Relaxed surfaces of ScAsS (P-3m1)

Miller indices refer to the conventional cell with roughly a = 3.7 Å, c = 10.4 Å. A slab's termination, or an adsorbate's site, needn't be the most stable one. Unless it was free, the lattice is the bulk crystal's, which may come from another functional.

A (0001) slab (2 As, 2 S and 2 Sc atoms), relaxed in r2SCAN:
6
Lattice="3.6734 0 0 -1.8367 3.1812 0 0 0 23.2103" pbc="T T F"
S 0 2.121 7.464
Sc 0 0 8.662
As 1.837 1.06 10.821
As 0 2.121 12.389
Sc 0 0 14.549
S 1.837 1.06 15.747
